Relaxed point defects in Sc3Sn (P63/mmc)

Each is one defect in a periodic cell, named by the atoms that it adds and removes. Nearby atoms may have rearranged, and its site needn't be the most stable one. Unless it was free, the lattice is the bulk crystal's, which may come from another functional.

One Sc vacancy (Sc35Sn12, net moment 28.3 μB), relaxed in r2SCAN:
47
Lattice="0 0 10.3934 9.5465 5.5117 0 -9.5465 5.5117 0" pbc="T T T"
Sc -1.622 0.94 1.299
Sc 1.639 1.139 1.299
Sn -6.364 3.741 1.299
Sc -3.221 3.687 1.299
Sn -0.071 3.689 1.299
Sc 1.613 6.444 1.299
Sc 4.751 6.444 1.299
Sc -1.56 6.452 1.299
Sc -4.821 6.65 1.299
Sn -3.111 9.201 1.299
Sc 0.039 9.199 1.299
Sc 1.606 4.526 3.81
Sc 4.759 4.526 3.81
Sc -0.024 1.847 3.917
Sc -7.935 4.595 3.893
Sc -4.794 4.595 3.893
Sc -1.556 4.571 3.906
Sn -6.364 7.339 3.923
Sn 0.017 7.339 3.889
Sn 6.347 7.339 3.889
Sc -3.158 7.359 3.917
Sc 3.182 7.382 3.903
Sc -1.626 10.083 3.906
Sc -3.186 3.637 6.496
Sc 3.182 3.648 6.496
Sn 0.02 3.673 6.496
Sn 6.344 3.673 6.496
Sc -7.931 6.426 6.496
Sc -4.798 6.426 6.496
Sc -1.567 6.442 6.496
Sc 1.563 6.413 6.496
Sc 4.801 6.413 6.496
Sc 7.931 6.442 6.496
Sc 0.004 9.149 6.496
Sn 3.182 9.172 6.496
Sc -0.024 1.847 9.075
Sc -7.935 4.595 9.098
Sc -4.794 4.595 9.098
Sc -1.556 4.571 9.086
Sn -6.364 7.339 9.069
Sn 0.017 7.339 9.102
Sn 6.347 7.339 9.102
Sc -3.158 7.359 9.075
Sc 3.182 7.382 9.089
Sc -1.626 10.083 9.086
Sc 1.606 4.526 9.182
Sc 4.759 4.526 9.182

One Sn vacancy (Sc36Sn11, net moment 30.8 μB), relaxed in r2SCAN:
47
Lattice="0 0 10.3934 9.5465 5.5117 0 -9.5465 5.5117 0" pbc="T T T"
Sn -6.364 3.674 1.299
Sc -3.205 3.656 1.299
Sc 3.205 3.656 1.299
Sn 6.364 3.674 1.299
Sc -7.928 6.419 1.299
Sc -4.806 6.449 1.299
Sc 4.806 6.449 1.299
Sc 7.928 6.419 1.299
Sc -1.587 6.46 1.299
Sc 1.587 6.46 1.299
Sc 0 9.149 1.299
Sn -3.163 1.848 3.891
Sn 3.163 1.848 3.891
Sc 0 1.861 3.902
Sc -4.801 4.589 3.9
Sc -1.57 4.581 3.902
Sc 1.57 4.581 3.902
Sc 4.801 4.589 3.9
Sn 0 7.327 3.891
Sc -3.193 7.375 3.9
Sc 3.193 7.375 3.9
Sc -1.608 10.082 3.9
Sc 1.608 10.082 3.9
Sc -1.611 0.934 6.496
Sc 1.611 0.934 6.496
Sc -3.179 3.649 6.496
Sc 3.179 3.649 6.496
Sn -6.364 3.674 6.496
Sn 0 3.674 6.496
Sn 6.364 3.674 6.496
Sc -4.801 6.446 6.496
Sc -1.568 6.44 6.496
Sc 1.568 6.44 6.496
Sc 4.801 6.446 6.496
Sc 0 9.154 6.496
Sn -3.163 1.848 9.101
Sn 3.163 1.848 9.101
Sc 0 1.861 9.09
Sc -4.801 4.589 9.091
Sc -1.57 4.581 9.09
Sc 1.57 4.581 9.09
Sc 4.801 4.589 9.091
Sn 0 7.327 9.101
Sc -3.193 7.375 9.091
Sc 3.193 7.375 9.091
Sc -1.608 10.082 9.091
Sc 1.608 10.082 9.091
